Relaxed structures: Fm-3m K2Pt(111) on I-42d CuGaS2(103)

4 cells of K2Pt(111) on 2 of CuGaS2(103), with [10-1] along [010]; the film is strained by +3.8% and +0.1% in the plane and −1.7% along its normal. The learned potential PET-MAD placed the film on the substrate, for up to three pairs of terminations. DFT then relaxed up to 6 Å on each side of the interface, with the rest of the substrate held and the rest of the film rigid, and the same atoms of each slab alone.

The interface (32 Cu, 32 Ga, 48 K, 24 Pt and 64 S atoms), relaxed in r2SCAN+rVV10:
200
Lattice="5.3055 0 0 0 19.0472 0 0 0 60.48" pbc="T T F"
S 3.676 8.848 6.52
S 1.023 18.371 6.52
Cu 2.532 0.661 7.147
S 3.888 5.256 7.138
Cu 5.185 10.185 7.147
S 1.235 14.78 7.138
Cu 4.878 7.234 7.54
Cu 2.226 16.758 7.54
Ga 4.896 3.707 8.224
Ga 2.243 13.23 8.224
S 4.034 1.616 8.306
S 1.381 11.139 8.306
Ga 2.722 9.225 8.496
Ga 0.069 18.748 8.496
S 1.332 7.414 8.928
S 3.985 16.937 8.928
Cu 2.847 5.596 9.133
Cu 0.194 15.12 9.133
S 1.325 3.845 9.664
S 3.978 13.369 9.664
Cu 2.58 1.969 10.065
Cu 5.233 11.492 10.065
S 1.306 0.111 10.412
S 3.959 9.635 10.412
Ga 0.02 7.828 10.75
Ga 2.673 17.352 10.75
S 3.961 6.007 11.112
S 1.308 15.53 11.112
Ga 0.003 4.203 11.517
Ga 2.655 13.726 11.517
S 3.979 2.358 11.86
S 1.326 11.881 11.86
Cu 0 0.533 12.226
Cu 2.653 10.057 12.226
S 1.329 8.23 12.59
S 3.982 17.754 12.59
Cu 2.653 6.403 12.954
Cu 0 15.927 12.954
S 1.326 4.579 13.32
S 3.979 14.102 13.32
Ga 2.653 2.75 13.683
Ga 0 12.274 13.683
S 1.324 0.923 14.047
S 3.977 10.447 14.047
Ga 0 8.62 14.411
Ga 2.653 18.144 14.411
S 3.979 6.791 14.774
S 1.326 16.315 14.774
Cu 0 4.967 15.14
Cu 2.653 14.49 15.14
S 3.982 3.14 15.504
S 1.329 12.664 15.504
Cu 0 1.313 15.868
Cu 2.653 10.837 15.868
S 1.326 9.012 16.234
S 3.979 18.536 16.234
Ga 2.653 7.183 16.597
Ga 0 16.707 16.597
S 1.324 5.357 16.961
S 3.977 14.88 16.961
Ga 2.653 3.53 17.326
Ga 0 13.054 17.326
S 1.326 1.701 17.688
S 3.979 11.225 17.688
Cu 0 9.4 18.054
Cu 2.653 18.924 18.054
S 3.982 7.573 18.418
S 1.329 17.097 18.418
Cu 0 5.747 18.783
Cu 2.653 15.27 18.783
S 3.979 3.922 19.148
S 1.326 13.446 19.148
Ga 0 2.093 19.511
Ga 2.653 11.617 19.511
S 3.977 0.267 19.875
S 1.324 9.79 19.875
Ga 2.653 7.963 20.24
Ga 0 17.487 20.24
S 1.326 6.135 20.603
S 3.979 15.658 20.603
Cu 2.653 4.31 20.968
Cu 0 13.834 20.968
S 1.329 2.483 21.333
S 3.982 12.007 21.333
Cu 2.653 0.657 21.697
Cu 0 10.18 21.697
S 3.979 8.356 22.063
S 1.326 17.879 22.063
Ga 0 6.527 22.425
Ga 2.653 16.05 22.425
S 3.977 4.7 22.79
S 1.324 14.224 22.79
Ga 0 2.873 23.154
Ga 2.653 12.397 23.154
S 3.979 1.045 23.517
S 1.326 10.568 23.517
Cu 0.001 18.296 23.844
Cu 2.708 8.783 23.941
S 1.337 6.94 24.248
S 4 16.469 24.187
Cu 5.238 14.596 24.618
Cu 2.665 5.113 24.69
S 1.36 3.242 24.978
S 4.025 12.709 24.955
Ga 2.741 1.453 25.413
Ga 0.161 10.952 25.489
S 1.3 18.737 25.646
S 3.972 9.204 25.817
Ga 2.591 16.947 25.929
Ga 0.011 7.411 26.075
S 1.464 14.947 26.258
S 4.129 5.395 26.43
Cu 0.118 3.554 26.907
Cu 2.813 13.151 26.867
Ga 4.689 14.946 27.186
S 4.046 1.733 27.267
S 1.35 11.441 27.346
Ga 2.173 5.468 27.536
S 4.06 17.092 27.643
Cu 0.12 18.968 27.602
Cu 3.037 10.016 27.799
S 1.412 7.528 27.854
S 1.431 3.787 28.748
S 3.924 13.677 28.791
Ga 2.746 1.81 29.24
K 1.641 15.802 29.22
S 1.34 0.081 29.478
Ga 0.147 11.967 29.6
S 4.134 10.121 29.737
K 4.229 7.114 29.801
K 4.015 17.696 30.738
Pt 1.094 13.426 31.186
Pt 3.737 1.923 31.422
K 1.548 9.807 31.592
K 1.103 3.579 31.706
Pt 1.355 6.634 31.786
Pt 1.211 15.875 32.103
K 3.818 14.254 32.635
K 1.289 18.999 32.653
K 3.925 5.49 32.854
K 3.958 11.306 34.751
K 3.869 1.877 34.917
K 1.258 6.793 34.92
K 1.248 16.029 35.129
Pt 1.255 0.259 35.894
Pt 3.908 5.021 35.894
Pt 1.255 9.782 35.894
Pt 3.908 14.544 35.894
K 1.256 3.424 36.937
K 3.909 8.186 36.937
K 1.256 12.948 36.937
K 3.909 17.71 36.937
K 1.255 0.273 39.109
K 3.908 5.035 39.109
K 1.255 9.796 39.109
K 3.908 14.558 39.109
Pt 1.255 3.433 40.148
Pt 3.908 8.195 40.148
Pt 1.255 12.957 40.148
Pt 3.908 17.719 40.148
K 3.909 1.837 41.192
K 1.256 6.599 41.192
K 3.909 11.361 41.192
K 1.256 16.122 41.192
K 1.255 3.447 43.364
K 3.908 8.209 43.364
K 1.255 12.971 43.364
K 3.908 17.733 43.364
Pt 3.908 1.846 44.403
Pt 1.255 6.608 44.403
Pt 3.908 11.37 44.403
Pt 1.255 16.131 44.403
K 1.256 0.25 45.446
K 3.909 5.011 45.446
K 1.256 9.773 45.446
K 3.909 14.535 45.446
K 3.908 1.86 47.619
K 1.255 6.622 47.619
K 3.908 11.384 47.619
K 1.255 16.145 47.619
Pt 1.255 0.259 48.658
Pt 3.908 5.021 48.658
Pt 1.255 9.782 48.658
Pt 3.908 14.544 48.658
K 1.257 3.425 49.68
K 3.91 8.187 49.68
K 1.257 12.949 49.68
K 3.91 17.71 49.68
K 1.268 0.285 51.839
K 3.921 5.047 51.839
K 1.268 9.809 51.839
K 3.921 14.571 51.839
Pt 1.262 3.454 52.867
Pt 3.914 8.216 52.867
Pt 1.262 12.978 52.867
Pt 3.914 17.74 52.867
K 3.919 1.866 53.946
K 1.266 6.628 53.946
K 3.919 11.39 53.946
K 1.266 16.151 53.946

The strained slab of Fm-3m K2Pt(111) alone (48 K and 24 Pt atoms), relaxed in r2SCAN+rVV10:
72
Lattice="5.3055 0 0 0 19.0472 0 0 0 38.4" pbc="T T F"
K 1.231 3.405 7.558
K 3.885 8.168 7.555
K 1.229 12.927 7.554
K 3.883 17.691 7.557
Pt 3.882 1.82 8.566
Pt 1.231 6.583 8.566
Pt 3.879 11.343 8.564
Pt 1.227 16.105 8.566
K 1.228 0.223 9.646
K 3.884 4.989 9.646
K 1.227 9.749 9.646
K 3.881 14.51 9.645
K 3.878 1.865 11.789
K 1.228 6.626 11.789
K 3.879 11.388 11.788
K 1.227 16.15 11.789
Pt 1.224 0.264 12.824
Pt 3.877 5.026 12.824
Pt 1.224 9.788 12.824
Pt 3.877 14.55 12.824
K 1.225 3.43 13.867
K 3.878 8.191 13.867
K 1.225 12.953 13.867
K 3.878 17.715 13.867
K 1.224 0.278 16.039
K 3.877 5.04 16.039
K 1.224 9.802 16.039
K 3.877 14.564 16.039
Pt 1.224 3.439 17.078
Pt 3.877 8.201 17.078
Pt 1.224 12.963 17.078
Pt 3.877 17.724 17.078
K 3.878 1.842 18.121
K 1.225 6.604 18.121
K 3.878 11.366 18.121
K 1.225 16.128 18.121
K 1.224 3.453 20.294
K 3.877 8.215 20.294
K 1.224 12.976 20.294
K 3.877 17.738 20.294
Pt 3.877 1.852 21.333
Pt 1.224 6.613 21.333
Pt 3.877 11.375 21.333
Pt 1.224 16.137 21.333
K 1.225 0.255 22.376
K 3.878 5.017 22.376
K 1.225 9.779 22.376
K 3.878 14.541 22.376
K 3.877 1.865 24.549
K 1.224 6.627 24.549
K 3.877 11.389 24.549
K 1.224 16.151 24.549
Pt 1.224 0.264 25.588
Pt 3.877 5.026 25.588
Pt 1.224 9.788 25.588
Pt 3.877 14.55 25.588
K 1.226 3.431 26.61
K 3.879 8.192 26.61
K 1.226 12.954 26.61
K 3.879 17.716 26.61
K 1.237 0.291 28.768
K 3.89 5.053 28.768
K 1.237 9.814 28.768
K 3.89 14.576 28.768
Pt 1.231 3.46 29.797
Pt 3.883 8.222 29.797
Pt 1.231 12.984 29.797
Pt 3.883 17.745 29.797
K 3.888 1.872 30.875
K 1.236 6.633 30.875
K 3.888 11.395 30.875
K 1.236 16.157 30.875

The interface (32 Cu, 32 Ga, 48 K, 24 Pt and 64 S atoms), relaxed in r2SCAN+rVV10:
200
Lattice="5.3055 0 0 0 19.0472 0 0 0 61.44" pbc="T T F"
S 3.842 0.803 6.749
S 1.189 10.327 6.749
S 1.322 6.67 7.569
S 3.975 16.194 7.569
Ga 2.185 8.774 7.764
Ga 4.838 18.298 7.764
S 1.344 3.039 8.475
S 3.997 12.563 8.475
Cu 2.83 1.152 8.716
Ga 2.302 5.022 8.671
Cu 0.177 10.675 8.716
Ga 4.955 14.546 8.671
S 3.956 8.917 9.201
S 1.304 18.44 9.201
Cu 0.097 7.101 9.475
Cu 2.75 16.625 9.475
S 4.076 5.278 9.994
S 1.424 14.801 9.994
Ga 0.002 3.321 10.274
Ga 2.654 12.845 10.274
S 3.947 1.549 10.682
S 1.295 11.072 10.682
Ga 2.679 9.28 11.053
Ga 0.026 18.803 11.053
S 1.323 7.458 11.395
S 3.976 16.982 11.395
Cu 2.633 5.607 11.747
Cu 5.286 15.131 11.747
S 1.314 3.783 12.131
S 3.967 13.306 12.131
Cu 2.653 1.97 12.506
Cu 0 11.493 12.506
S 1.326 0.145 12.872
S 3.979 9.669 12.872
Ga 0 7.84 13.235
Ga 2.653 17.364 13.235
S 3.977 6.013 13.599
S 1.324 15.537 13.599
Ga 0 4.187 13.963
Ga 2.653 13.71 13.963
S 3.979 2.358 14.326
S 1.326 11.881 14.326
Cu 0 0.533 14.692
Cu 2.653 10.057 14.692
S 1.329 8.23 15.056
S 3.982 17.754 15.056
Cu 2.653 6.403 15.42
Cu 0 15.927 15.42
S 1.326 4.579 15.786
S 3.979 14.102 15.786
Ga 2.653 2.75 16.149
Ga 0 12.274 16.149
S 1.324 0.923 16.513
S 3.977 10.447 16.513
Ga 0 8.62 16.877
Ga 2.653 18.144 16.877
S 3.979 6.791 17.24
S 1.326 16.315 17.24
Cu 0 4.967 17.606
Cu 2.653 14.49 17.606
S 3.982 3.14 17.97
S 1.329 12.664 17.97
Cu 0 1.313 18.334
Cu 2.653 10.837 18.334
S 1.326 9.012 18.7
S 3.979 18.536 18.7
Ga 2.653 7.183 19.063
Ga 0 16.707 19.063
S 1.324 5.357 19.427
S 3.977 14.88 19.427
Ga 2.653 3.53 19.792
Ga 0 13.054 19.792
S 1.326 1.701 20.155
S 3.979 11.225 20.155
Cu 0 9.4 20.52
Cu 2.653 18.924 20.52
S 3.982 7.573 20.884
S 1.329 17.097 20.884
Cu 0 5.747 21.249
Cu 2.653 15.27 21.249
S 3.979 3.922 21.614
S 1.326 13.446 21.614
Ga 0 2.093 21.977
Ga 2.653 11.617 21.977
S 3.977 0.267 22.342
S 1.324 9.79 22.342
Ga 2.653 7.963 22.706
Ga 0 17.487 22.706
S 1.326 6.135 23.069
S 3.979 15.658 23.069
Cu 2.653 4.31 23.434
Cu 0 13.834 23.434
S 1.329 2.483 23.799
S 3.982 12.007 23.799
Cu 2.653 0.657 24.163
Cu 0 10.18 24.163
S 1.325 17.873 24.546
S 3.94 8.351 24.564
Ga 0.031 6.548 24.901
Ga 2.651 16.025 24.854
S 3.999 4.692 25.226
S 1.286 14.236 25.272
Ga 2.609 12.371 25.614
Ga 0.055 2.902 25.658
S 4.013 1.06 25.959
S 1.254 10.565 26.002
Cu 2.574 8.731 26.404
Cu 0.015 18.262 26.41
S 3.957 16.416 26.721
S 1.196 6.913 26.809
Cu 2.748 5.216 27.084
Cu 0.119 14.607 27.235
S 3.902 12.814 27.436
S 1.406 3.339 27.491
Ga 2.805 1.46 27.86
Ga 5.189 10.894 27.852
Ga 2.088 16.626 27.983
Ga 4.436 6.675 28.082
S 1.324 18.729 28.232
S 3.838 9.072 28.288
Cu 2.039 13.129 28.654
Cu 4.913 3.754 28.892
S 1.155 15.116 29.249
S 4.019 1.823 29.702
S 0.947 11.447 29.724
Cu 2.614 10.003 29.882
Cu 0.585 0.749 30.105
S 4.396 5.537 30.15
K 4.459 17.228 30.829
K 2.01 3.691 31.007
K 5.243 8.492 31.106
K 2.36 13.215 31.745
Pt 1.786 0.251 32.132
Pt 4.891 5.221 32.298
Pt 2.591 9.823 32.361
Pt 4.886 14.669 32.558
K 4.525 1.821 33.057
K 5.093 11.491 33.217
K 2.3 6.821 33.294
K 2.076 16.321 33.394
K 2.006 0.337 35.45
K 2.16 9.864 35.517
K 4.769 5.055 35.585
K 4.737 14.6 35.622
Pt 4.747 1.923 36.506
Pt 2.094 6.685 36.506
Pt 4.747 11.447 36.506
Pt 2.094 16.208 36.506
K 2.095 3.519 37.549
K 4.748 8.281 37.549
K 2.095 13.043 37.549
K 4.748 17.805 37.549
K 4.747 1.909 39.722
K 2.094 6.671 39.722
K 4.747 11.433 39.722
K 2.094 16.194 39.722
Pt 2.094 3.51 40.761
Pt 4.747 8.272 40.761
Pt 2.094 13.034 40.761
Pt 4.747 17.796 40.761
K 2.095 0.345 41.804
K 4.748 5.107 41.804
K 2.095 9.868 41.804
K 4.748 14.63 41.804
K 2.094 3.496 43.976
K 4.747 8.258 43.976
K 2.094 13.02 43.976
K 4.747 17.782 43.976
Pt 2.094 0.336 45.015
Pt 4.747 5.098 45.015
Pt 2.094 9.859 45.015
Pt 4.747 14.621 45.015
K 4.748 1.932 46.058
K 2.095 6.694 46.058
K 4.748 11.456 46.058
K 2.095 16.218 46.058
K 2.094 0.322 48.231
K 4.747 5.084 48.231
K 2.094 9.845 48.231
K 4.747 14.607 48.231
Pt 4.747 1.923 49.27
Pt 2.094 6.685 49.27
Pt 4.747 11.447 49.27
Pt 2.094 16.208 49.27
K 2.096 3.518 50.292
K 4.749 8.28 50.292
K 2.096 13.042 50.292
K 4.749 17.804 50.292
K 4.76 1.897 52.451
K 2.107 6.658 52.451
K 4.76 11.42 52.451
K 2.107 16.182 52.451
Pt 2.101 3.489 53.48
Pt 4.754 8.251 53.48
Pt 2.101 13.013 53.48
Pt 4.754 17.774 53.48
K 2.106 0.316 54.558
K 4.758 5.077 54.558
K 2.106 9.839 54.558
K 4.758 14.601 54.558
